Relaxed structures from a DFT study of these cases:
- a single Ru adatom on θ-TaN(0001), with a full layer of NH in the places of the next N
- a 2-atom Ru cluster on θ-TaN(0001), with a full layer of NH in the places of the next N
- a 3-atom Ru cluster on θ-TaN(0001), with a full layer of NH in the places of the next N
- a 4-atom Ru cluster on θ-TaN(0001), with a full layer of NH in the places of the next N
- a 5-atom Ru cluster on θ-TaN(0001), with a full layer of NH in the places of the next N
- a 6-atom Ru cluster on θ-TaN(0001), with a full layer of NH in the places of the next N

They can include metastable forms and reference structures, such as a clean host or a free molecule. Learned potentials proposed many of the starting structures, and made any amorphous part.

A slab (H12N48Ru5Ta48, net moment 9.6 μB), relaxed in r2SCAN+rVV10 with the first 36 atoms held:
113
Lattice="10.1499 0 0 -5.0749 8.79 0 0 0 29.4" pbc="T T F"
Ta 0 0 2
Ta 5.075 0 2
Ta 2.537 1.465 2
Ta 7.612 1.465 2
Ta 0 2.93 2
Ta 5.075 2.93 2
Ta -2.538 4.395 2
Ta 2.537 4.395 2
Ta 0 5.86 2
Ta 5.075 5.86 2
Ta -2.538 7.325 2
Ta 2.537 7.325 2
N 3.383 0 3.44
N 8.458 0 3.44
N 0.846 1.465 3.44
N 5.921 1.465 3.44
N -1.692 2.93 3.44
N 3.383 2.93 3.44
N 0.846 4.395 3.44
N 5.921 4.395 3.44
N -1.692 5.86 3.44
N 3.383 5.86 3.44
N -4.229 7.325 3.44
N 0.846 7.325 3.44
Ta 0 0 4.88
Ta 5.075 0 4.88
Ta 2.537 1.465 4.88
Ta 7.612 1.465 4.88
Ta 0 2.93 4.88
Ta 5.075 2.93 4.88
Ta -2.538 4.395 4.88
Ta 2.537 4.395 4.88
Ta 0 5.86 4.88
Ta 5.075 5.86 4.88
Ta -2.538 7.325 4.88
Ta 2.537 7.325 4.88
N 3.382 0.002 6.317
N 8.459 0.001 6.316
N 0.845 1.468 6.321
N 5.92 1.464 6.318
N -1.689 2.929 6.318
N 3.384 2.929 6.317
N 0.844 4.394 6.319
N 5.92 4.392 6.317
N -1.692 5.859 6.314
N 3.384 5.86 6.314
N 0.844 7.326 6.317
N 5.919 7.327 6.315
Ta 0.001 0.005 7.772
Ta 5.07 0 7.771
Ta 2.537 1.469 7.773
Ta 7.613 1.463 7.769
Ta 0.001 2.932 7.778
Ta 5.076 2.925 7.773
Ta -2.535 4.39 7.763
Ta 2.538 4.394 7.763
Ta -0.003 5.861 7.764
Ta 5.076 5.858 7.763
Ta -2.539 7.327 7.759
Ta 2.535 7.326 7.763
N 3.377 0.004 9.177
N 0.844 1.49 9.207
N 5.915 1.456 9.195
N -1.68 2.925 9.195
N 3.394 2.936 9.188
N 0.836 4.397 9.196
N 5.924 4.375 9.19
N -1.694 5.851 9.171
N 3.383 5.86 9.174
N -4.231 7.326 9.174
N 0.835 7.328 9.187
N 3.383 8.789 9.182
Ta 7.621 1.456 10.632
Ta -2.525 4.383 10.616
Ta 2.565 4.395 10.617
Ta 0.007 5.859 10.647
Ta 5.084 5.857 10.631
Ta -2.549 7.302 10.611
Ta 2.548 7.314 10.624
Ta -0.004 0.006 10.653
Ta 2.529 1.49 10.657
Ta 5.093 2.93 10.676
Ta 0.026 2.951 10.71
Ta -0.039 8.778 10.656
N 5.94 4.416 11.895
N 3.392 5.865 11.877
N 5.905 7.325 11.886
N 3.37 8.769 11.888
N 3.27 0.019 12.004
N 0.837 1.43 11.993
N 5.892 1.412 11.984
N 3.367 2.923 11.988
N 8.351 2.896 11.999
N 0.854 4.488 12.013
N -1.733 5.908 11.958
N 0.811 7.358 11.969
H -2.679 8.348 12.379
H 1.752 4.798 12.48
H 1.568 7.544 12.642
H 6.627 1.144 12.652
H 7.668 3.134 12.726
H -2.302 5.421 12.662
H 2.885 3.235 12.845
H 1.305 1.223 12.884
H 5.88 4.46 12.909
H 3.465 5.89 12.889
H 5.861 7.258 12.898
H 3.472 8.751 12.899
Ru -0.477 6.669 13.417
Ru 4.609 1.948 13.529
Ru -0.401 2.544 13.544
Ru 0.318 4.574 14.037
Ru -1.336 8.76 14.008

A slab (H12N48Ru5Ta48, net moment 5.3 μB), relaxed in RPBE with the first 36 atoms held:
113
Lattice="10.1499 0 0 -5.0749 8.79 0 0 0 29.4" pbc="T T F"
Ta 0 0 2
Ta 5.075 0 2
Ta 2.537 1.465 2
Ta 7.612 1.465 2
Ta 0 2.93 2
Ta 5.075 2.93 2
Ta -2.538 4.395 2
Ta 2.537 4.395 2
Ta 0 5.86 2
Ta 5.075 5.86 2
Ta -2.538 7.325 2
Ta 2.537 7.325 2
N 3.383 0 3.44
N 8.458 0 3.44
N 0.846 1.465 3.44
N 5.921 1.465 3.44
N -1.692 2.93 3.44
N 3.383 2.93 3.44
N 0.846 4.395 3.44
N 5.921 4.395 3.44
N -1.692 5.86 3.44
N 3.383 5.86 3.44
N -4.229 7.325 3.44
N 0.846 7.325 3.44
Ta 0 0 4.88
Ta 5.075 0 4.88
Ta 2.537 1.465 4.88
Ta 7.612 1.465 4.88
Ta 0 2.93 4.88
Ta 5.075 2.93 4.88
Ta -2.538 4.395 4.88
Ta 2.537 4.395 4.88
Ta 0 5.86 4.88
Ta 5.075 5.86 4.88
Ta -2.538 7.325 4.88
Ta 2.537 7.325 4.88
N 3.382 0.002 6.339
N 8.459 0.001 6.337
N 0.845 1.468 6.342
N 5.92 1.464 6.339
N -1.689 2.929 6.339
N 3.384 2.929 6.339
N 0.844 4.394 6.34
N 5.92 4.392 6.338
N -1.691 5.859 6.336
N 3.384 5.86 6.336
N -4.231 7.327 6.336
N 0.844 7.326 6.339
Ta 0.001 0.005 7.814
Ta 5.07 0 7.816
Ta 2.537 1.469 7.818
Ta 7.612 1.463 7.813
Ta 0.001 2.933 7.823
Ta 5.076 2.925 7.817
Ta -2.535 4.39 7.807
Ta 2.537 4.394 7.808
Ta -0.003 5.86 7.81
Ta 5.076 5.858 7.807
Ta -2.538 7.327 7.803
Ta 2.534 7.326 7.807
N 3.377 0.005 9.241
N 8.458 -0.001 9.245
N -1.695 5.852 9.238
N 3.382 5.859 9.238
N -4.23 7.327 9.238
N 0.844 1.489 9.272
N 5.915 1.457 9.261
N -1.681 2.924 9.26
N 3.394 2.936 9.254
N 0.835 4.397 9.264
N 5.925 4.375 9.255
N 0.834 7.326 9.253
Ta -0.003 0.006 10.738
Ta 2.53 1.488 10.746
Ta 7.621 1.454 10.719
Ta -2.524 4.383 10.701
Ta 2.563 4.396 10.707
Ta 0.007 5.859 10.744
Ta 5.085 5.856 10.713
Ta -2.547 7.307 10.701
Ta 2.545 7.315 10.707
Ta -0.038 8.777 10.747
Ta 5.093 2.929 10.766
Ta 0.02 2.952 10.803
N 5.943 4.419 12.003
N 3.396 5.867 11.981
N 5.902 7.322 11.991
N 3.37 8.765 11.992
N 3.282 0.034 12.135
N 0.828 1.43 12.097
N 5.878 1.413 12.106
N 3.368 2.926 12.084
N 8.377 2.884 12.104
N 0.839 4.48 12.144
N -1.735 5.911 12.069
N 0.814 7.357 12.079
H -2.658 8.32 12.495
H 1.76 4.75 12.603
H 6.651 1.154 12.745
H 7.718 3.167 12.842
H -2.281 5.417 12.791
H 1.58 7.516 12.756
H 1.291 1.238 13.003
H 2.924 3.178 12.988
H 5.88 4.47 13.022
H 3.468 5.889 12.999
H 5.854 7.257 13.008
H 3.477 8.749 13.008
Ru -0.478 6.688 13.57
Ru 4.661 1.976 13.7
Ru -0.387 2.534 13.728
Ru 0.318 4.595 14.214
Ru -1.346 8.787 14.184

A slab (H12N48Ru5Ta48, net moment 8 μB), relaxed in r2SCAN+rVV10 with the first 36 atoms held:
113
Lattice="10.1499 0 0 -5.0749 8.79 0 0 0 29.4" pbc="T T F"
Ta 0 0 2
Ta 5.075 0 2
Ta 2.537 1.465 2
Ta 7.612 1.465 2
Ta 0 2.93 2
Ta 5.075 2.93 2
Ta -2.538 4.395 2
Ta 2.537 4.395 2
Ta 0 5.86 2
Ta 5.075 5.86 2
Ta -2.538 7.325 2
Ta 2.537 7.325 2
N 3.383 0 3.44
N 8.458 0 3.44
N 0.846 1.465 3.44
N 5.921 1.465 3.44
N -1.692 2.93 3.44
N 3.383 2.93 3.44
N 0.846 4.395 3.44
N 5.921 4.395 3.44
N -1.692 5.86 3.44
N 3.383 5.86 3.44
N -4.229 7.325 3.44
N 0.846 7.325 3.44
Ta 0 0 4.88
Ta 5.075 0 4.88
Ta 2.537 1.465 4.88
Ta 7.612 1.465 4.88
Ta 0 2.93 4.88
Ta 5.075 2.93 4.88
Ta -2.538 4.395 4.88
Ta 2.537 4.395 4.88
Ta 0 5.86 4.88
Ta 5.075 5.86 4.88
Ta -2.538 7.325 4.88
Ta 2.537 7.325 4.88
N 3.386 0.005 6.321
N 8.454 0.002 6.314
N 0.848 1.467 6.314
N 5.921 1.462 6.321
N 3.38 2.929 6.321
N 8.452 2.93 6.322
N 0.849 4.393 6.314
N 5.923 4.398 6.321
N -1.695 5.858 6.315
N 3.386 5.855 6.322
N 0.846 7.328 6.314
N 5.92 7.321 6.315
Ta 0 0.001 7.753
Ta 5.078 0.001 7.778
Ta 2.536 1.468 7.778
Ta 7.611 1.463 7.78
Ta -0.007 2.931 7.763
Ta 5.074 2.929 7.752
Ta -2.539 4.398 7.78
Ta 2.536 4.393 7.78
Ta 0 5.86 7.753
Ta 5.078 5.86 7.78
Ta -2.535 7.33 7.763
Ta 2.541 7.319 7.763
N 3.395 0.02 9.201
N 5.93 1.448 9.176
N 0.844 1.479 9.165
N 3.364 2.93 9.176
N 8.438 2.931 9.199
N 0.843 4.381 9.167
N 5.927 4.406 9.179
N 3.394 5.843 9.199
N -1.701 5.87 9.167
N -4.215 7.322 9.166
N 0.858 7.331 9.165
N 3.372 8.781 9.167
Ta 5.095 2.963 10.537
Ta 0.002 0.002 10.582
Ta -0.041 2.928 10.611
Ta 0.001 5.863 10.583
Ta 2.556 7.288 10.611
Ta -2.518 7.359 10.609
Ta 7.611 1.401 10.713
Ta 2.497 1.494 10.716
Ta 2.483 4.362 10.713
Ta -2.532 4.452 10.727
Ta 5.121 5.893 10.728
Ta 0.045 8.769 10.716
N 0.766 1.435 11.845
N 0.759 4.427 11.847
N 0.859 7.241 11.845
N 3.454 8.731 11.847
N -1.619 5.923 11.851
N -4.211 7.419 11.851
N -1.65 2.933 12.002
N 3.365 5.897 12.002
N -1.716 8.747 11.993
N 6.248 0.919 12.44
N 2.747 2.94 12.441
N 6.255 4.974 12.476
Ru 4.361 1.693 12.734
Ru 6.482 2.947 12.698
Ru 4.386 4.158 12.699
H 0.747 1.372 12.855
H -1.19 2.943 12.908
H 0.733 4.495 12.857
H -1.539 5.921 12.86
H 3.144 6.301 12.908
H 0.814 7.193 12.855
H -4.254 7.488 12.86
H -1.949 8.345 12.896
H 3.526 8.743 12.857
H 6.62 0.272 13.125
H 2 2.939 13.125
H 6.642 5.644 13.13
Ru 5.517 3.712 14.962
Ru 4.431 1.794 15.137

A slab (H12N48Ru5Ta48, net moment 3.8 μB), relaxed in RPBE with the first 36 atoms held:
113
Lattice="10.1499 0 0 -5.0749 8.79 0 0 0 29.4" pbc="T T F"
Ta 0 0 2
Ta 5.075 0 2
Ta 2.537 1.465 2
Ta 7.612 1.465 2
Ta 0 2.93 2
Ta 5.075 2.93 2
Ta -2.538 4.395 2
Ta 2.537 4.395 2
Ta 0 5.86 2
Ta 5.075 5.86 2
Ta -2.538 7.325 2
Ta 2.537 7.325 2
N 3.383 0 3.44
N 8.458 0 3.44
N 0.846 1.465 3.44
N 5.921 1.465 3.44
N -1.692 2.93 3.44
N 3.383 2.93 3.44
N 0.846 4.395 3.44
N 5.921 4.395 3.44
N -1.692 5.86 3.44
N 3.383 5.86 3.44
N -4.229 7.325 3.44
N 0.846 7.325 3.44
Ta 0 0 4.88
Ta 5.075 0 4.88
Ta 2.537 1.465 4.88
Ta 7.612 1.465 4.88
Ta 0 2.93 4.88
Ta 5.075 2.93 4.88
Ta -2.538 4.395 4.88
Ta 2.537 4.395 4.88
Ta 0 5.86 4.88
Ta 5.075 5.86 4.88
Ta -2.538 7.325 4.88
Ta 2.537 7.325 4.88
N 3.385 0.004 6.342
N 8.454 0.001 6.335
N 0.848 1.467 6.336
N 5.921 1.463 6.342
N 3.381 2.929 6.342
N 8.453 2.93 6.343
N 0.849 4.393 6.335
N 5.922 4.397 6.343
N -1.695 5.859 6.337
N 3.386 5.856 6.343
N 0.846 7.328 6.336
N 5.921 7.322 6.337
Ta -0.001 0.001 7.797
Ta 5.078 0.001 7.823
Ta 2.537 1.468 7.823
Ta 7.61 1.463 7.823
Ta -0.006 2.93 7.807
Ta 5.074 2.928 7.8
Ta -2.539 4.397 7.823
Ta 2.537 4.393 7.823
Ta 0 5.86 7.797
Ta 5.077 5.86 7.823
Ta -2.535 7.329 7.807
Ta 2.54 7.32 7.807
N 0.847 1.479 9.233
N 5.928 1.453 9.24
N 3.369 2.93 9.241
N 0.845 4.38 9.234
N 5.924 4.402 9.242
N -1.703 5.868 9.233
N -4.217 7.319 9.233
N 0.857 7.333 9.233
N 3.37 8.782 9.234
N 3.395 0.021 9.267
N 8.437 2.93 9.263
N 3.394 5.842 9.263
Ta 5.096 2.967 10.639
Ta 0.002 0 10.664
Ta -0.042 2.926 10.696
Ta -0.001 5.862 10.664
Ta 2.555 7.287 10.696
Ta -2.519 7.357 10.694
Ta 7.6 1.411 10.804
Ta 2.51 1.498 10.809
Ta -2.545 4.442 10.819
Ta 2.496 4.357 10.804
Ta 5.119 5.877 10.819
Ta 0.042 8.783 10.809
N 0.765 1.431 11.948
N 0.857 7.238 11.948
N 0.759 4.428 11.95
N -1.619 5.92 11.954
N -4.213 7.418 11.955
N 3.455 8.731 11.95
N -1.648 2.935 12.116
N 3.365 5.901 12.116
N -1.719 8.743 12.107
N 6.249 0.91 12.585
N 2.738 2.937 12.585
N 6.257 4.977 12.623
Ru 4.356 1.686 12.925
Ru 6.488 2.941 12.87
Ru 4.378 4.16 12.87
H 0.735 1.366 12.962
H -1.198 2.948 13.034
H 0.724 4.499 12.964
H -1.533 5.928 12.968
H 3.152 6.297 13.034
H 0.815 7.18 12.962
H -4.25 7.497 12.968
H -1.943 8.355 13.024
H 3.534 8.737 12.965
H 6.624 0.246 13.261
H 1.976 2.93 13.261
H 6.647 5.654 13.279
Ru 5.518 3.695 15.173
Ru 4.403 1.77 15.337

A slab (H12N48Ru6Ta48, net moment 0.6 μB), relaxed in PBEsol with the first 36 atoms held:
114
Lattice="10.1499 0 0 -5.0749 8.79 0 0 0 29.4" pbc="T T F"
Ta 0 0 2
Ta 5.075 0 2
Ta 2.537 1.465 2
Ta 7.612 1.465 2
Ta 0 2.93 2
Ta 5.075 2.93 2
Ta -2.538 4.395 2
Ta 2.537 4.395 2
Ta 0 5.86 2
Ta 5.075 5.86 2
Ta -2.538 7.325 2
Ta 2.537 7.325 2
N 3.383 0 3.44
N 8.458 0 3.44
N 0.846 1.465 3.44
N 5.921 1.465 3.44
N -1.692 2.93 3.44
N 3.383 2.93 3.44
N 0.846 4.395 3.44
N 5.921 4.395 3.44
N -1.692 5.86 3.44
N 3.383 5.86 3.44
N -4.229 7.325 3.44
N 0.846 7.325 3.44
Ta 0 0 4.88
Ta 5.075 0 4.88
Ta 2.537 1.465 4.88
Ta 7.612 1.465 4.88
Ta 0 2.93 4.88
Ta 5.075 2.93 4.88
Ta -2.538 4.395 4.88
Ta 2.537 4.395 4.88
Ta 0 5.86 4.88
Ta 5.075 5.86 4.88
Ta -2.538 7.325 4.88
Ta 2.537 7.325 4.88
N 3.383 0 6.309
N 8.458 0 6.31
N 0.845 1.466 6.309
N 5.922 1.463 6.309
N -1.691 2.93 6.31
N 3.381 2.93 6.309
N 0.846 4.395 6.31
N 5.921 4.395 6.307
N -1.691 5.86 6.309
N 3.382 5.86 6.31
N -4.229 7.326 6.309
N 0.846 7.325 6.309
Ta 5.075 2.931 7.747
Ta 10.147 0.002 7.759
Ta 2.535 1.462 7.758
Ta 7.612 1.468 7.759
Ta 0 2.932 7.76
Ta -2.537 4.396 7.755
Ta 2.539 4.396 7.759
Ta 0.002 5.859 7.759
Ta 5.075 5.861 7.754
Ta -2.539 7.323 7.758
Ta 2.538 7.326 7.76
Ta -0.001 8.787 7.758
N 5.914 1.467 9.15
N 8.452 0.008 9.165
N 0.841 1.468 9.162
N -1.696 2.94 9.171
N 3.388 2.926 9.151
N 0.856 4.395 9.165
N 5.925 4.404 9.163
N -1.692 5.852 9.165
N 3.393 5.862 9.17
N 0.85 7.323 9.163
N 5.914 7.32 9.165
N -1.697 8.78 9.161
Ta 10.135 0.009 10.616
Ta 2.534 1.455 10.622
Ta 7.597 1.473 10.631
Ta 0.006 2.939 10.621
Ta 5.06 2.905 10.585
Ta -2.523 4.4 10.625
Ta 2.552 4.386 10.633
Ta 0.016 5.852 10.618
Ta 5.071 5.874 10.623
Ta -2.544 7.313 10.613
Ta 2.542 7.336 10.622
Ta -0.007 8.783 10.622
N 8.453 0.012 11.852
N 0.844 1.462 11.853
N 5.918 1.458 11.858
N -1.677 2.922 11.902
N 3.379 2.921 11.858
N 0.857 4.395 11.853
N 5.911 4.38 11.905
N -1.675 5.876 11.898
N 3.374 5.868 11.913
N 0.844 7.323 11.854
N -4.224 7.35 11.891
N -1.696 8.784 11.851
H 5.451 3.571 12.49
H 3.389 0.003 12.874
H 0.849 1.475 12.876
H 5.801 1.457 12.897
H 8.594 2.645 12.896
H 3.44 2.803 12.896
H 0.832 4.371 12.875
H 3.025 5.835 12.891
H -1.418 6.139 12.874
H 0.856 7.341 12.876
H -4.121 7.674 12.876
H 3.38 8.777 12.874
Ru 7.358 4.546 13.472
Ru 5.269 5.704 13.46
Ru 6.397 2.877 14.688
Ru 4.345 4.01 14.665
Ru -3.325 6.048 15.21
Ru 5.91 4.407 16.398

A slab (H12N48Ru6Ta48, net moment 3.2 μB), relaxed in PBEsol with the first 36 atoms held:
114
Lattice="10.1499 0 0 -5.0749 8.79 0 0 0 29.4" pbc="T T F"
Ta 0 0 2
Ta 5.075 0 2
Ta 2.537 1.465 2
Ta 7.612 1.465 2
Ta 0 2.93 2
Ta 5.075 2.93 2
Ta -2.538 4.395 2
Ta 2.537 4.395 2
Ta 0 5.86 2
Ta 5.075 5.86 2
Ta -2.538 7.325 2
Ta 2.537 7.325 2
N 3.383 0 3.44
N 8.458 0 3.44
N 0.846 1.465 3.44
N 5.921 1.465 3.44
N -1.692 2.93 3.44
N 3.383 2.93 3.44
N 0.846 4.395 3.44
N 5.921 4.395 3.44
N -1.692 5.86 3.44
N 3.383 5.86 3.44
N -4.229 7.325 3.44
N 0.846 7.325 3.44
Ta 0 0 4.88
Ta 5.075 0 4.88
Ta 2.537 1.465 4.88
Ta 7.612 1.465 4.88
Ta 0 2.93 4.88
Ta 5.075 2.93 4.88
Ta -2.538 4.395 4.88
Ta 2.537 4.395 4.88
Ta 0 5.86 4.88
Ta 5.075 5.86 4.88
Ta -2.538 7.325 4.88
Ta 2.537 7.325 4.88
N 8.459 -0.001 6.31
N 0.846 1.465 6.311
N 5.92 1.465 6.307
N -1.69 2.93 6.31
N 3.382 2.931 6.31
N 0.846 4.395 6.31
N 5.92 4.396 6.31
N -1.692 5.86 6.311
N 3.383 5.861 6.311
N -4.229 7.325 6.31
N 0.845 7.324 6.31
N -1.693 8.789 6.31
Ta 5.075 0 7.748
Ta 7.612 1.465 7.747
Ta 5.075 2.93 7.747
Ta 0.002 0 7.76
Ta 2.54 1.465 7.759
Ta 0.002 2.929 7.76
Ta 2.536 4.397 7.76
Ta 7.611 4.393 7.759
Ta -0.002 5.858 7.761
Ta 5.073 5.862 7.76
Ta -2.538 7.323 7.761
Ta 2.536 7.327 7.759
N 8.459 0.006 9.165
N 0.858 1.465 9.167
N 5.92 1.465 9.158
N 3.388 2.934 9.165
N 8.46 2.924 9.165
N 0.845 4.395 9.167
N 5.915 4.393 9.165
N -1.698 5.849 9.168
N 3.377 5.871 9.167
N -4.229 7.325 9.167
N 0.84 7.327 9.165
N -1.687 8.786 9.165
Ta 0.015 0.006 10.624
Ta 2.551 1.466 10.623
Ta 7.638 1.465 10.603
Ta 0.016 2.922 10.623
Ta 5.062 2.952 10.603
Ta 2.535 4.411 10.624
Ta 7.605 4.383 10.621
Ta -0.014 5.851 10.626
Ta 5.06 5.87 10.623
Ta -2.539 7.308 10.626
Ta 2.531 7.338 10.623
Ta -0.012 8.77 10.606
N 5.919 1.462 11.831
N 8.462 0.008 11.909
N 0.863 1.465 11.857
N -1.688 2.925 11.914
N 3.388 2.937 11.909
N 0.845 4.395 11.861
N 5.914 4.396 11.914
N -1.702 5.843 11.859
N 3.375 5.875 11.857
N -4.229 7.324 11.861
N 0.839 7.324 11.911
N -1.689 8.784 11.911
H 0.832 1.466 12.88
H 3.057 2.933 12.897
H -1.5 3.243 12.886
H 0.844 4.395 12.883
H 6.094 4.718 12.886
H 3.391 5.848 12.88
H -1.693 5.858 12.882
H 0.986 7.029 12.898
H -4.229 7.324 12.883
H 3.548 8.508 12.897
H -2.018 8.763 12.899
Ru 5.218 0.246 13.358
Ru 7.366 1.479 13.357
Ru 5.211 2.723 13.356
Ru 6.64 2.712 15.29
Ru 6.626 0.265 15.354
Ru 4.53 1.476 15.354
H 7.423 4.079 15.808

A slab (H12N48Ru6Ta48, net moment 5.6 μB), relaxed in r2SCAN+rVV10 with the first 36 atoms held:
114
Lattice="10.1499 0 0 -5.0749 8.79 0 0 0 29.4" pbc="T T F"
Ta 0 0 2
Ta 5.075 0 2
Ta 2.537 1.465 2
Ta 7.612 1.465 2
Ta 0 2.93 2
Ta 5.075 2.93 2
Ta -2.538 4.395 2
Ta 2.537 4.395 2
Ta 0 5.86 2
Ta 5.075 5.86 2
Ta -2.538 7.325 2
Ta 2.537 7.325 2
N 3.383 0 3.44
N 8.458 0 3.44
N 0.846 1.465 3.44
N 5.921 1.465 3.44
N -1.692 2.93 3.44
N 3.383 2.93 3.44
N 0.846 4.395 3.44
N 5.921 4.395 3.44
N -1.692 5.86 3.44
N 3.383 5.86 3.44
N -4.229 7.325 3.44
N 0.846 7.325 3.44
Ta 0 0 4.88
Ta 5.075 0 4.88
Ta 2.537 1.465 4.88
Ta 7.612 1.465 4.88
Ta 0 2.93 4.88
Ta 5.075 2.93 4.88
Ta -2.538 4.395 4.88
Ta 2.537 4.395 4.88
Ta 0 5.86 4.88
Ta 5.075 5.86 4.88
Ta -2.538 7.325 4.88
Ta 2.537 7.325 4.88
N 3.383 -0.001 6.314
N 8.458 0.001 6.315
N 0.845 1.466 6.314
N 5.922 1.464 6.314
N -1.692 2.93 6.315
N 3.381 2.93 6.314
N 0.846 4.395 6.315
N 5.921 4.396 6.313
N -1.692 5.86 6.315
N 3.383 5.86 6.315
N -4.23 7.325 6.315
N 0.846 7.325 6.314
Ta 10.147 0.002 7.77
Ta 2.536 1.462 7.769
Ta 7.611 1.468 7.771
Ta 0 2.932 7.771
Ta 5.075 2.931 7.76
Ta -2.538 4.396 7.769
Ta 2.54 4.396 7.771
Ta 0.003 5.859 7.77
Ta 5.076 5.861 7.768
Ta -2.539 7.322 7.769
Ta 2.538 7.327 7.772
Ta -0.002 8.787 7.768
N 8.452 0.009 9.181
N 0.841 1.468 9.178
N 5.914 1.468 9.169
N -1.696 2.942 9.188
N 3.388 2.926 9.169
N 0.857 4.395 9.18
N 5.925 4.402 9.182
N -1.692 5.851 9.182
N 3.395 5.863 9.188
N 0.85 7.322 9.178
N 5.913 7.32 9.182
N -1.698 8.779 9.175
Ta 10.134 0.011 10.637
Ta 2.533 1.453 10.642
Ta 0.006 2.941 10.644
Ta 5.06 2.905 10.609
Ta 0.018 5.852 10.638
Ta -2.544 7.313 10.636
Ta 2.544 7.336 10.645
Ta -0.008 8.781 10.642
Ta 7.598 1.477 10.653
Ta -2.525 4.398 10.656
Ta 2.554 4.389 10.653
Ta 5.071 5.872 10.654
N 8.452 0.012 11.879
N 0.846 1.463 11.878
N 5.915 1.456 11.878
N -1.677 2.918 11.937
N 3.378 2.92 11.877
N 0.859 4.396 11.88
N -1.673 5.881 11.92
N 3.368 5.867 11.943
N 0.844 7.325 11.879
N -4.221 7.353 11.916
N -1.695 8.785 11.877
N 5.916 4.388 11.964
H 5.464 3.592 12.502
H 3.386 0.007 12.892
H 5.844 1.432 12.899
H 0.855 1.48 12.892
H -1.517 2.63 12.907
H 3.392 2.845 12.899
H 0.842 4.38 12.895
H 3.011 5.861 12.904
H -1.375 6.143 12.869
H 0.856 7.344 12.893
H -4.142 7.724 12.871
H 3.376 8.78 12.894
Ru 7.379 4.552 13.541
Ru 5.283 5.728 13.534
Ru 6.436 2.986 14.934
Ru 4.424 4.116 14.925
Ru -3.216 6.211 15.168
Ru 6.085 4.707 16.569

A slab (H12N48Ru6Ta48, net moment 1.1 μB), relaxed in RPBE with the first 36 atoms held:
114
Lattice="10.1499 0 0 -5.0749 8.79 0 0 0 29.4" pbc="T T F"
Ta 0 0 2
Ta 5.075 0 2
Ta 2.537 1.465 2
Ta 7.612 1.465 2
Ta 0 2.93 2
Ta 5.075 2.93 2
Ta -2.538 4.395 2
Ta 2.537 4.395 2
Ta 0 5.86 2
Ta 5.075 5.86 2
Ta -2.538 7.325 2
Ta 2.537 7.325 2
N 3.383 0 3.44
N 8.458 0 3.44
N 0.846 1.465 3.44
N 5.921 1.465 3.44
N -1.692 2.93 3.44
N 3.383 2.93 3.44
N 0.846 4.395 3.44
N 5.921 4.395 3.44
N -1.692 5.86 3.44
N 3.383 5.86 3.44
N -4.229 7.325 3.44
N 0.846 7.325 3.44
Ta 0 0 4.88
Ta 5.075 0 4.88
Ta 2.537 1.465 4.88
Ta 7.612 1.465 4.88
Ta 0 2.93 4.88
Ta 5.075 2.93 4.88
Ta -2.538 4.395 4.88
Ta 2.537 4.395 4.88
Ta 0 5.86 4.88
Ta 5.075 5.86 4.88
Ta -2.538 7.325 4.88
Ta 2.537 7.325 4.88
N 3.383 -0.001 6.335
N 8.457 0.001 6.336
N 0.845 1.466 6.335
N 5.921 1.464 6.336
N -1.692 2.931 6.338
N 3.382 2.93 6.336
N 0.846 4.395 6.336
N 5.921 4.396 6.337
N -1.692 5.859 6.337
N 3.384 5.86 6.337
N 0.846 7.325 6.335
N 5.92 7.324 6.337
Ta 10.148 0.001 7.812
Ta 2.536 1.463 7.811
Ta 7.611 1.469 7.813
Ta 0 2.932 7.814
Ta 5.076 2.932 7.806
Ta -2.538 4.396 7.817
Ta 2.541 4.396 7.813
Ta 0.002 5.859 7.813
Ta 5.076 5.86 7.816
Ta -2.539 7.322 7.813
Ta 2.539 7.326 7.814
Ta -0.001 8.788 7.811
N 8.452 0.009 9.242
N 0.841 1.468 9.24
N 5.912 1.469 9.233
N 3.391 2.926 9.234
N 0.857 4.395 9.243
N -1.693 5.85 9.249
N 0.85 7.322 9.24
N 5.912 7.318 9.249
N -1.698 8.779 9.239
N -1.698 2.944 9.254
N 5.925 4.402 9.258
N 3.397 5.862 9.254
Ta 10.133 0.011 10.719
Ta 2.534 1.454 10.726
Ta 7.596 1.477 10.735
Ta 0.007 2.94 10.728
Ta 5.062 2.909 10.703
Ta 2.555 4.387 10.735
Ta 0.018 5.851 10.721
Ta -2.545 7.312 10.72
Ta 2.543 7.336 10.728
Ta -0.009 8.781 10.726
Ta -2.526 4.397 10.761
Ta 5.071 5.87 10.759
N 8.45 0.014 11.983
N 0.847 1.462 11.983
N 5.915 1.452 11.987
N -1.666 2.906 12.038
N 3.375 2.918 11.986
N 0.862 4.394 11.985
N -1.665 5.887 12.037
N 3.353 5.87 12.05
N 0.844 7.325 11.985
N -4.221 7.365 12.025
N -1.695 8.785 11.982
N 5.924 4.399 12.12
H 5.472 3.591 12.636
H 3.385 0.002 13.001
H 5.872 1.43 13.012
H 0.851 1.478 13.002
H 8.599 2.642 13.025
H 3.381 2.872 13.012
H 0.845 4.378 13.004
H 3.014 5.837 13.021
H -1.364 6.176 12.982
H 0.858 7.342 13.004
H -4.12 7.737 12.984
H 3.377 8.784 13.002
Ru 5.288 5.77 13.732
Ru 7.397 4.623 13.751
Ru 4.454 4.211 15.237
Ru 6.513 3.092 15.259
Ru -3.186 6.341 15.341
Ru 6.143 4.859 16.831
